Relaxed point defects in ScTaO4 (P2/c)

Each is one defect in a periodic cell, named by the atoms that it adds and removes. Nearby atoms may have rearranged, and its site needn't be the most stable one. Unless it was free, the lattice is the bulk crystal's, which may come from another functional.

One O vacancy (O63Sc16Ta16, charge -2, atomic moments summing to 1.5 μB), loosely relaxed in r2SCAN:
95
Lattice="9.6132 -5.6897 0.013 -9.6132 -5.6897 -0.013 0.2664 -5.6897 -10.2178" pbc="T T T"
O -0.814 -11.981 -9.955
O -5.617 -11.987 -9.903
O 4.038 -11.993 -9.89
O -0.786 -6.301 -9.863
O -1.019 -14.88 -9.745
O -5.849 -9.19 -9.745
O -1.062 -9.243 -9.694
O 3.82 -9.195 -9.736
Sc 2.597 -13.171 -8.95
Ta 5.08 -10.379 -8.951
Sc -2.125 -7.622 -8.958
Ta 0.226 -16.053 -8.936
Sc -2.142 -13.187 -8.927
Ta -4.605 -10.368 -8.941
Sc 2.631 -7.551 -8.914
Ta 0.31 -10.53 -8.833
O 1.469 -14.849 -8.165
O 1.506 -9.167 -8.185
O 6.304 -9.18 -8.154
O -3.379 -9.184 -8.121
O -3.578 -11.988 -8
O 6.091 -11.985 -8.005
O 1.256 -6.285 -7.99
O 3.974 -10.78 -7.356
O -5.692 -10.774 -7.332
O -0.953 -10.723 -7.283
O -0.847 -5.068 -7.323
O -1.073 -13.549 -7.207
O -5.874 -7.855 -7.224
O -1.097 -7.863 -7.155
O 3.723 -7.891 -7.165
Ta 0.258 -12.256 -6.573
Sc 2.509 -9.625 -6.44
Sc -7.075 -9.463 -6.395
Sc -2.271 -9.532 -6.361
Sc 7.414 -9.472 -6.393
Ta -4.62 -6.683 -6.418
Ta 0.166 -6.696 -6.386
Ta 4.949 -6.698 -6.375
O 1.465 -13.538 -5.615
O -3.4 -7.862 -5.577
O 1.396 -7.901 -5.609
O 6.217 -7.862 -5.579
O 6.016 -10.754 -5.451
O -3.649 -10.769 -5.436
O 1.218 -10.797 -5.374
O 1.199 -5.082 -5.448
O -5.708 -6.29 -4.807
O -0.916 -6.288 -4.775
O 3.868 -6.309 -4.755
O -0.93 -11.958 -4.733
O -5.963 -9.187 -4.632
O -1.167 -9.169 -4.607
O 3.659 -9.209 -4.643
O -1.137 -3.498 -4.624
Sc 2.486 -7.599 -3.854
Sc -7.145 -7.496 -3.888
Ta -4.731 -10.372 -3.83
Ta 0.035 -10.426 -3.842
Ta 4.929 -10.357 -3.841
Sc -2.301 -7.518 -3.833
Sc 7.349 -7.514 -3.833
Ta 0.121 -4.672 -3.843
O -3.472 -9.191 -3.043
O 1.331 -9.221 -3.039
O 6.166 -9.196 -3.023
O 1.357 -3.5 -3.027
O -3.679 -6.291 -2.889
O 1.137 -6.305 -2.912
O 5.925 -6.301 -2.883
O 1.126 -11.987 -2.837
O -1.001 -10.78 -2.18
O -5.793 -5.085 -2.246
O -0.956 -5.08 -2.231
O 3.812 -5.089 -2.206
O -6.024 -7.879 -2.089
O -1.214 -7.875 -2.083
O 3.587 -7.891 -2.076
O -1.207 -2.197 -2.061
Sc 2.416 -9.559 -1.293
Sc -2.374 -9.514 -1.283
Ta -4.789 -6.696 -1.288
Ta 0.053 -6.694 -1.294
Ta 4.844 -6.721 -1.282
Sc 2.431 -3.853 -1.254
Ta 0.034 -1.022 -1.252
Sc -2.323 -3.876 -1.22
O -3.529 -7.867 -0.489
O 1.27 -7.909 -0.492
O 6.088 -7.892 -0.481
O 1.289 -2.203 -0.474
O 1.058 -10.785 -0.312
O 1.134 -5.172 -0.298
O -3.775 -5.082 -0.325
O 5.876 -5.089 -0.349

One O vacancy (O63Sc16Ta16, charge -4), loosely relaxed in r2SCAN:
95
Lattice="9.6132 -5.6897 0.013 -9.6132 -5.6897 -0.013 0.2664 -5.6897 -10.2178" pbc="T T T"
O -0.849 -11.916 -10.033
O -5.621 -12.001 -9.89
O 4.045 -11.993 -9.889
O -0.788 -6.285 -9.853
O -5.848 -9.205 -9.753
O -0.994 -14.853 -9.728
O -1.057 -9.21 -9.732
O 3.833 -9.203 -9.744
Ta 5.104 -10.376 -8.954
Sc -2.094 -7.676 -8.981
Ta 0.234 -16.054 -8.93
Sc -2.041 -13.139 -8.881
Sc 2.56 -13.134 -8.936
Ta -4.614 -10.374 -8.939
Sc 2.61 -7.596 -8.902
Ta 0.369 -10.691 -8.749
O 1.481 -14.859 -8.164
O 1.496 -9.16 -8.214
O 6.32 -9.169 -8.175
O -3.393 -9.185 -8.118
O -3.582 -11.996 -7.995
O 6.109 -11.984 -8.017
O 1.257 -6.289 -7.995
O 4.018 -10.764 -7.352
O -5.693 -10.775 -7.324
O -1.007 -10.697 -7.259
O -0.845 -5.067 -7.325
O -1.108 -7.857 -7.151
O 3.714 -7.9 -7.157
O -5.858 -7.845 -7.23
O -1.109 -13.553 -7.135
Ta 0.28 -12.18 -6.622
Sc 2.438 -9.703 -6.503
Sc -7.075 -9.431 -6.387
Sc 7.419 -9.447 -6.407
Ta -4.604 -6.67 -6.433
Ta 0.167 -6.704 -6.398
Ta 4.934 -6.703 -6.382
Sc -2.282 -9.523 -6.349
O 1.502 -13.544 -5.616
O 1.379 -7.923 -5.62
O 6.188 -7.87 -5.57
O -3.4 -7.848 -5.564
O 1.205 -5.086 -5.474
O -3.66 -10.771 -5.43
O 6.026 -10.755 -5.443
O 1.209 -10.825 -5.314
O -5.701 -6.296 -4.814
O -0.915 -6.288 -4.794
O 3.86 -6.317 -4.749
O -0.981 -11.941 -4.646
O -5.956 -9.191 -4.621
O -1.178 -9.155 -4.592
O 3.647 -9.235 -4.645
O -1.14 -3.502 -4.627
Sc 2.48 -7.643 -3.875
Sc -7.157 -7.481 -3.904
Ta 0.132 -4.668 -3.87
Ta -4.727 -10.378 -3.823
Ta 0 -10.443 -3.828
Ta 4.924 -10.364 -3.842
Sc -2.289 -7.501 -3.819
Sc 7.328 -7.537 -3.827
O -3.469 -9.195 -3.033
O 1.326 -9.226 -3.028
O 6.157 -9.208 -3.016
O 1.14 -6.316 -2.962
O 1.357 -3.497 -3.039
O -3.684 -6.297 -2.883
O 5.917 -6.308 -2.883
O 1.121 -11.987 -2.815
O -0.965 -5.087 -2.293
O -5.799 -5.087 -2.24
O 3.813 -5.088 -2.204
O -0.996 -10.757 -2.127
O -6.015 -7.873 -2.093
O -1.209 -7.858 -2.087
O 3.582 -7.888 -2.081
O -1.209 -2.194 -2.068
Sc 2.408 -9.556 -1.292
Sc -2.362 -9.466 -1.263
Ta -4.789 -6.698 -1.27
Ta 0.087 -6.654 -1.305
Ta 4.839 -6.724 -1.275
Sc 2.425 -3.848 -1.258
Sc -2.284 -3.908 -1.194
Ta 0.022 -1.026 -1.243
O 1.265 -7.91 -0.496
O 6.083 -7.897 -0.494
O -3.513 -7.846 -0.473
O 1.297 -2.191 -0.487
O 1.143 -5.167 -0.402
O 5.887 -5.082 -0.362
O 1.065 -10.785 -0.303
O -3.788 -5.075 -0.325

One O vacancy (O63Sc16Ta16, charge -3, atomic moments summing to 0.8 μB), loosely relaxed in r2SCAN:
95
Lattice="9.6132 -5.6897 0.013 -9.6132 -5.6897 -0.013 0.2664 -5.6897 -10.2178" pbc="T T T"
O -0.859 -11.926 -10.034
O -5.618 -11.986 -9.901
O 4.046 -11.997 -9.888
O -0.787 -6.293 -9.853
O -1.002 -14.859 -9.735
O -5.855 -9.188 -9.744
O -1.051 -9.233 -9.702
O 3.831 -9.198 -9.742
Ta 5.096 -10.375 -8.95
Sc -2.108 -7.651 -8.968
Ta 0.231 -16.052 -8.929
Sc -2.063 -13.156 -8.889
Sc 2.562 -13.139 -8.949
Ta -4.613 -10.368 -8.944
Sc 2.624 -7.565 -8.907
Ta 0.347 -10.607 -8.794
O 1.47 -14.846 -8.16
O 6.316 -9.171 -8.165
O 1.493 -9.127 -8.221
O -3.383 -9.187 -8.121
O -3.578 -11.989 -7.998
O 6.103 -11.985 -8.012
O 1.26 -6.276 -7.989
O 3.993 -10.774 -7.359
O -5.694 -10.774 -7.331
O -0.97 -10.725 -7.273
O -0.849 -5.07 -7.325
O -1.103 -7.864 -7.15
O 3.719 -7.895 -7.163
O -5.872 -7.845 -7.234
O -1.099 -13.553 -7.145
Ta 0.297 -12.212 -6.591
Sc 2.442 -9.675 -6.498
Sc -7.065 -9.452 -6.398
Sc -2.275 -9.536 -6.359
Sc 7.42 -9.455 -6.399
Ta -4.614 -6.675 -6.428
Ta 0.165 -6.7 -6.393
Ta 4.943 -6.705 -6.381
O 1.488 -13.529 -5.631
O -3.403 -7.863 -5.581
O 1.381 -7.914 -5.615
O 6.197 -7.869 -5.567
O 1.205 -5.08 -5.465
O -3.656 -10.77 -5.432
O 6.019 -10.759 -5.448
O 1.219 -10.819 -5.319
O -5.702 -6.301 -4.81
O -0.912 -6.288 -4.781
O 3.862 -6.313 -4.754
O -0.956 -11.949 -4.7
O -5.962 -9.188 -4.629
O -1.179 -9.165 -4.602
O 3.646 -9.229 -4.65
O -1.135 -3.501 -4.619
Sc 2.485 -7.629 -3.87
Sc -7.147 -7.483 -3.89
Ta 0.135 -4.668 -3.859
Ta -4.733 -10.378 -3.827
Ta 0.013 -10.433 -3.827
Ta 4.922 -10.357 -3.845
Sc -2.305 -7.514 -3.839
Sc 7.341 -7.525 -3.829
O -3.475 -9.194 -3.037
O 1.322 -9.223 -3.029
O 6.162 -9.206 -3.017
O 1.366 -3.497 -3.034
O -3.679 -6.296 -2.885
O 1.145 -6.308 -2.932
O 5.919 -6.306 -2.883
O 1.118 -11.991 -2.823
O -0.942 -5.074 -2.257
O -1.006 -10.772 -2.15
O -5.8 -5.089 -2.248
O 3.811 -5.09 -2.202
O -6.019 -7.878 -2.09
O -1.213 -7.871 -2.098
O 3.584 -7.892 -2.078
O -1.21 -2.198 -2.059
Sc 2.412 -9.558 -1.291
Sc -2.375 -9.487 -1.268
Ta -4.783 -6.698 -1.279
Ta 0.055 -6.682 -1.309
Ta 4.843 -6.727 -1.277
Sc -2.298 -3.899 -1.201
Sc 2.43 -3.855 -1.249
Ta 0.027 -1.027 -1.243
O -3.516 -7.851 -0.475
O 1.254 -7.914 -0.495
O 6.091 -7.897 -0.486
O 1.295 -2.201 -0.488
O 5.883 -5.087 -0.356
O 1.06 -10.786 -0.305
O 1.162 -5.198 -0.3
O -3.79 -5.069 -0.331

One O vacancy (O63Sc16Ta16, charge -1, atomic moments summing to 0.8 μB), loosely relaxed in r2SCAN:
95
Lattice="9.6132 -5.6897 0.013 -9.6132 -5.6897 -0.013 0.2664 -5.6897 -10.2178" pbc="T T T"
O -5.613 -11.978 -9.905
O -0.817 -11.989 -9.947
O 4.03 -11.994 -9.889
O -0.785 -6.307 -9.864
O -1.023 -14.886 -9.748
O -1.049 -9.258 -9.691
O -5.844 -9.17 -9.731
O 3.815 -9.19 -9.741
Sc -2.143 -7.592 -8.952
Ta 0.227 -16.053 -8.935
Sc -2.145 -13.207 -8.926
Sc 2.607 -13.176 -8.95
Ta 0.296 -10.472 -8.876
Ta -4.593 -10.369 -8.946
Ta 5.063 -10.376 -8.945
Sc 2.639 -7.539 -8.915
O 1.458 -14.833 -8.158
O 1.501 -9.16 -8.178
O -3.355 -9.195 -8.13
O 6.295 -9.187 -8.143
O -3.566 -11.985 -8
O 6.084 -11.989 -8
O 1.263 -6.275 -7.982
O 3.951 -10.797 -7.359
O -5.688 -10.785 -7.345
O -0.88 -10.757 -7.296
O -0.853 -5.081 -7.329
O -1.084 -13.57 -7.186
O -5.881 -7.868 -7.223
O -1.085 -7.879 -7.167
O 3.724 -7.9 -7.165
Ta 0.209 -12.312 -6.451
Sc 2.507 -9.629 -6.423
Sc -7.052 -9.51 -6.414
Sc -2.251 -9.549 -6.373
Sc 7.401 -9.504 -6.383
Ta -4.627 -6.694 -6.413
Ta 0.166 -6.698 -6.386
Ta 4.957 -6.71 -6.378
O 1.465 -13.521 -5.662
O -3.398 -7.88 -5.596
O 1.394 -7.9 -5.599
O 6.216 -7.873 -5.574
O -3.646 -10.77 -5.444
O 6.002 -10.769 -5.447
O 1.198 -5.077 -5.444
O 1.218 -10.793 -5.329
O -0.958 -11.936 -4.784
O -5.714 -6.3 -4.801
O -0.919 -6.285 -4.774
O 3.869 -6.303 -4.766
O -5.969 -9.187 -4.643
O -1.165 -9.167 -4.615
O 3.648 -9.208 -4.636
O -1.132 -3.491 -4.618
Sc -7.126 -7.499 -3.866
Ta -4.729 -10.371 -3.84
Ta 0.058 -10.38 -3.814
Ta 4.913 -10.361 -3.838
Sc 2.493 -7.574 -3.849
Sc -2.314 -7.523 -3.845
Sc 7.332 -7.518 -3.824
Ta 0.119 -4.678 -3.836
O -3.477 -9.187 -3.046
O 1.324 -9.191 -3.013
O 6.159 -9.193 -3.026
O 1.359 -3.49 -3.042
O 1.108 -11.994 -2.857
O -3.678 -6.289 -2.886
O 1.137 -6.294 -2.89
O 5.926 -6.295 -2.883
O -1.006 -10.788 -2.189
O -5.803 -5.088 -2.245
O -0.949 -5.075 -2.209
O 3.811 -5.088 -2.213
O -6.027 -7.879 -2.094
O -1.217 -7.887 -2.09
O 3.589 -7.891 -2.073
O -1.215 -2.199 -2.058
Sc 2.427 -9.552 -1.274
Sc -2.387 -9.528 -1.282
Ta -4.782 -6.699 -1.288
Ta 0.031 -6.713 -1.288
Ta 4.842 -6.714 -1.281
Sc 2.435 -3.854 -1.262
Ta 0.031 -1.023 -1.256
Sc -2.345 -3.871 -1.244
O -3.531 -7.872 -0.485
O 1.267 -7.904 -0.478
O 6.089 -7.89 -0.48
O 1.282 -2.21 -0.475
O 1.057 -10.786 -0.314
O 1.141 -5.172 -0.251
O -3.774 -5.079 -0.334
O 5.869 -5.092 -0.337

One O vacancy (O63Sc16Ta16, charge +1, atomic moments summing to 0.5 μB), loosely relaxed in r2SCAN:
95
Lattice="9.6132 -5.6897 0.013 -9.6132 -5.6897 -0.013 0.2664 -5.6897 -10.2178" pbc="T T T"
O -5.59 -11.987 -9.9
O 4.011 -11.982 -9.886
O -0.791 -6.285 -9.898
O -0.742 -11.991 -9.84
O -5.81 -9.191 -9.754
O -1.03 -9.153 -9.761
O -1.014 -14.882 -9.742
O 3.788 -9.183 -9.739
Sc 2.714 -13.298 -8.983
Sc -2.171 -13.233 -8.956
Ta 0.186 -10.317 -8.98
Ta 0.238 -16.057 -8.946
Ta -4.551 -10.389 -8.943
Ta 5.027 -10.363 -8.933
Sc -2.189 -7.487 -8.948
Sc 2.64 -7.528 -8.942
O 1.473 -14.844 -8.153
O -3.31 -9.191 -8.16
O 1.492 -9.244 -8.135
O 6.279 -9.188 -8.133
O -3.537 -11.975 -8.002
O 6.054 -11.973 -7.976
O 1.261 -6.29 -7.986
O -5.662 -10.778 -7.352
O -0.789 -10.816 -7.348
O 3.915 -10.797 -7.34
O -0.856 -5.09 -7.342
O -1.066 -13.577 -7.208
O -5.888 -7.884 -7.204
O -1.068 -7.889 -7.202
O 3.725 -7.886 -7.179
Sc 7.373 -9.557 -6.379
Sc -7.05 -9.548 -6.403
Sc -2.229 -9.533 -6.393
Sc 2.566 -9.542 -6.366
Ta -4.643 -6.705 -6.389
Ta 0.167 -6.697 -6.382
Ta 4.969 -6.701 -6.383
Ta 0.085 -12.402 -6.299
O 1.428 -13.547 -5.626
O -3.388 -7.887 -5.605
O 1.412 -7.878 -5.584
O 6.225 -7.882 -5.596
O -3.613 -10.769 -5.455
O 1.175 -10.787 -5.433
O 5.987 -10.78 -5.438
O 1.19 -5.084 -5.428
O -0.967 -11.971 -4.76
O -5.736 -6.291 -4.791
O -0.927 -6.289 -4.777
O 3.892 -6.289 -4.78
O -5.957 -9.182 -4.649
O -1.142 -9.187 -4.635
O 3.655 -9.184 -4.611
O -1.143 -3.489 -4.634
Ta -4.704 -10.358 -3.85
Ta 4.894 -10.382 -3.831
Ta 0.114 -10.344 -3.81
Sc 7.271 -7.551 -3.809
Sc -7.112 -7.532 -3.844
Sc -2.303 -7.529 -3.833
Sc 2.513 -7.506 -3.827
Ta 0.093 -4.681 -3.827
O -3.457 -9.183 -3.045
O 1.35 -9.162 -3.03
O 6.143 -9.188 -3.036
O 1.342 -3.491 -3.042
O 1.121 -11.976 -2.891
O -3.681 -6.292 -2.89
O 1.132 -6.281 -2.861
O 5.933 -6.281 -2.879
O -0.977 -10.761 -2.221
O -5.798 -5.099 -2.236
O -0.975 -5.08 -2.196
O 3.816 -5.083 -2.232
O -6.026 -7.889 -2.085
O -1.21 -7.875 -2.063
O 3.594 -7.881 -2.065
O -1.224 -2.186 -2.078
Sc -2.376 -9.551 -1.28
Sc 2.44 -9.562 -1.29
Ta -4.775 -6.713 -1.29
Ta 0.048 -6.712 -1.272
Ta 4.838 -6.69 -1.28
Sc 2.435 -3.859 -1.279
Sc -2.398 -3.847 -1.305
Ta 0.032 -1.011 -1.284
O -3.524 -7.888 -0.49
O 1.292 -7.897 -0.477
O 6.081 -7.876 -0.478
O 1.262 -2.209 -0.475
O 1.068 -10.786 -0.323
O -3.736 -5.099 -0.334
O 1.087 -5.116 -0.269
O 5.859 -5.088 -0.312

One O vacancy (O159Sc40Ta40, charge +2), loosely relaxed in r2SCAN:
239
Lattice="-14.553 0 5.0893 -9.48 11.3794 -5.1219 -9.48 -11.3794 -5.1219" pbc="T T T"
Ta -18.985 1.03 -8.971
O -17.756 2.275 -8.19
O -22.759 -0.592 -8.018
O -17.953 -0.562 -8.01
O -15.266 -5.083 -7.351
O -24.877 0.603 -7.37
O -20.073 0.621 -7.368
O -15.281 0.615 -7.369
O -20.299 -2.18 -7.21
O -15.51 -2.181 -7.206
O -15.513 3.506 -7.225
Ta -14.243 -6.701 -6.412
Sc -21.458 -3.851 -6.408
Sc -16.655 -3.847 -6.413
Ta -23.846 -1.012 -6.424
Ta -19.054 -0.999 -6.414
Ta -14.285 -0.998 -6.389
Sc -21.472 1.815 -6.41
Sc -16.671 1.848 -6.424
Sc -11.85 1.837 -6.391
Ta -14.257 4.682 -6.395
Sc -11.849 7.525 -6.397
Ta -19.259 4.667 -6.155
O -17.815 3.566 -5.664
O -12.988 -7.873 -5.608
O -27.413 -2.202 -5.634
O -22.611 -2.194 -5.616
O -17.809 -2.179 -5.614
O -13.032 -2.183 -5.611
O -22.626 3.486 -5.61
O -13.02 3.496 -5.602
O -18.026 -5.087 -5.468
O -13.201 -5.091 -5.45
O -27.614 0.576 -5.48
O -22.838 0.595 -5.451
O -18.041 0.629 -5.464
O -13.253 6.296 -5.466
O -13.244 0.609 -5.446
O -18.096 6.259 -5.444
O -20.139 -6.289 -4.808
O -15.316 -6.287 -4.794
O -29.743 -0.623 -4.835
O -24.952 -0.605 -4.817
O -20.151 -0.583 -4.815
O -15.362 -0.589 -4.794
O -10.556 -0.597 -4.799
O -15.359 5.098 -4.803
O -10.556 5.097 -4.785
O -10.53 10.797 -4.792
O -10.414 -6.302 -4.695
O -20.366 -3.487 -4.654
O -15.554 -3.491 -4.651
O -10.801 -3.415 -4.71
O -29.942 2.127 -4.734
O -25.179 2.189 -4.654
O -20.359 2.226 -4.665
O -15.588 2.208 -4.661
O -20.283 5.071 -4.679
O -10.753 -9.174 -4.647
O -25.174 -3.502 -4.634
O -10.763 2.188 -4.634
O -15.572 7.882 -4.624
O -10.761 7.888 -4.64
Ta -9.577 -4.551 -3.974
Ta -14.31 -10.361 -3.853
Sc -16.707 -7.526 -3.866
Ta -19.116 -4.671 -3.87
Ta -14.313 -4.674 -3.858
Sc -31.146 -1.823 -3.879
Sc -26.333 -1.828 -3.88
Sc -21.525 -1.827 -3.86
Ta -28.677 0.953 -3.866
Ta -23.964 0.98 -3.858
Ta -19.131 1.018 -3.855
Sc -26.331 3.861 -3.866
Sc -11.913 -7.532 -3.848
Ta -23.923 -4.681 -3.84
Sc -16.731 -1.838 -3.847
Sc -11.958 -1.778 -3.849
Ta -14.339 1.034 -3.848
Ta -9.52 1.001 -3.839
Sc -21.649 3.755 -3.778
Sc -7.12 3.849 -3.837
Sc -16.715 3.864 -3.846
Sc -11.919 3.85 -3.836
Ta -14.313 6.704 -3.835
Ta -9.516 6.711 -3.834
Ta -19.108 6.765 -3.783
Sc -11.907 9.549 -3.85
Sc -16.695 9.569 -3.846
O -17.867 -9.191 -3.07
O -13.06 -9.179 -3.053
O -27.514 -3.479 -3.108
O -22.672 -3.501 -3.057
O -17.872 -3.497 -3.061
O -13.035 -3.506 -3.066
O -27.489 2.189 -3.08
O -17.884 2.21 -3.071
O -22.688 7.888 -3.075
O -13.066 7.885 -3.05
O -8.239 -3.6 -3.037
O -22.705 2.141 -3.023
O -13.083 2.198 -3.047
O -8.266 2.176 -3.045
O -17.864 7.919 -3.029
O -8.268 7.896 -3.046
O -22.885 -6.292 -2.885
O -18.078 -6.286 -2.918
O -13.249 -6.273 -2.881
O -27.715 -0.601 -2.914
O -22.922 -0.626 -2.898
O -18.105 -0.592 -2.909
O -13.314 -0.582 -2.898
O -8.495 -0.635 -2.901
O -27.728 5.084 -2.913
O -22.925 5.089 -2.895
O -18.133 5.095 -2.93
O -13.3 5.091 -2.895
O -8.49 5.09 -2.897
O -10.343 -5.228 -2.287
O -20.199 -5.093 -2.261
O -15.392 -5.085 -2.252
O -5.858 -5.118 -2.259
O -25.044 0.582 -2.254
O -20.222 0.603 -2.256
O -25.032 6.291 -2.261
O -24.99 -5.082 -2.199
O -15.42 0.602 -2.241
O -10.614 0.569 -2.243
O -5.794 0.593 -2.23
O -20.204 6.322 -2.222
O -15.411 6.29 -2.236
O -10.602 6.292 -2.232
O -25.236 -7.871 -2.09
O -20.425 -7.896 -2.108
O -15.618 -7.876 -2.102
O -10.832 -7.872 -2.076
O -25.266 -2.194 -2.117
O -20.444 -2.188 -2.093
O -15.63 -2.196 -2.094
O -10.798 -2.247 -2.129
O -6.026 -2.207 -2.066
O -25.258 3.498 -2.099
O -20.458 3.489 -2.077
O -15.638 3.507 -2.091
O -10.824 3.489 -2.084
O -6.014 3.501 -2.08
O -20.43 9.17 -2.121
O -15.618 9.186 -2.085
Sc -21.597 -9.602 -1.381
Sc -26.466 -3.838 -1.385
Sc -16.775 -9.536 -1.308
Ta -23.965 -6.728 -1.308
Ta -19.166 -6.708 -1.333
Ta -14.374 -6.697 -1.299
Sc -21.561 -3.851 -1.315
Sc -16.787 -3.863 -1.301
Sc -11.995 -3.828 -1.297
Ta -24.009 -1.035 -1.303
Ta -19.187 -1.01 -1.3
Ta -14.397 -1.011 -1.293
Ta -9.578 -1.038 -1.295
Ta -4.769 -1.018 -1.284
Sc -21.596 1.802 -1.263
Sc -16.8 1.841 -1.304
Sc -11.981 1.826 -1.292
Sc -7.168 1.834 -1.289
Sc -2.37 1.829 -1.276
Ta -24.018 4.677 -1.285
Ta -19.205 4.67 -1.302
Ta -14.382 4.679 -1.282
Ta -9.574 4.673 -1.293
Sc -21.623 7.536 -1.302
Sc -16.764 7.524 -1.267
Ta -19.183 10.347 -1.319
Sc -7.169 -3.85 -1.249
O -22.712 -7.905 -0.524
O -17.93 -7.882 -0.51
O -22.789 -2.242 -0.479
O -17.943 -2.195 -0.51
O -13.119 -2.203 -0.527
O -8.331 -2.209 -0.479
O -3.523 -2.193 -0.482
O -22.764 3.489 -0.506
O -17.949 3.502 -0.507
O -13.133 3.496 -0.499
O -8.324 3.495 -0.496
O -22.754 9.196 -0.514
O -22.964 -10.773 -0.355
O -22.983 0.572 -0.351
O -18.173 0.602 -0.352
O -8.548 0.583 -0.357
O -22.987 6.291 -0.353
O -18.166 6.284 -0.356
O -22.92 -5.111 -0.294
O -18.166 -5.094 -0.348
O -13.351 -5.077 -0.35
O -13.363 0.593 -0.345
O -3.742 0.598 -0.334
O -13.359 6.291 -0.328
O -20.266 -6.308 0.282
O -15.465 -6.292 0.304
O -20.289 -0.604 0.302
O -15.474 -0.611 0.315
O -10.667 -0.617 0.3
O -5.851 -0.594 0.323
O -20.287 5.083 0.303
O -15.466 5.086 0.334
O -20.522 7.882 0.45
O -20.497 -3.501 0.45
O -15.701 -3.501 0.46
O -10.892 -3.517 0.453
O -20.506 2.189 0.471
O -15.708 2.192 0.457
O -10.887 2.181 0.465
O -6.075 2.195 0.468
Sc -21.462 -7.721 1.126
Ta -14.462 1.012 1.249
Ta -9.624 1.005 1.246
Ta -19.279 6.697 1.232
Ta -19.261 -4.691 1.253
Ta -14.455 -4.68 1.26
Sc -21.647 -1.854 1.251
Sc -16.862 -1.85 1.255
Sc -12.054 -1.83 1.261
Ta -19.254 1.008 1.261
Sc -16.86 3.853 1.255
Sc -12.029 3.853 1.253
O -13.211 2.202 2.035
O -18.024 -3.508 2.055
O -18.008 2.194 2.054
O -18.236 -0.609 2.2
O -13.418 -0.587 2.216
O -8.609 -0.603 2.204
O -18.221 5.103 2.204
O -10.719 0.576 2.849
O -15.539 0.608 2.862
O -15.769 -2.19 3.016
Ta -14.526 -1.007 3.811
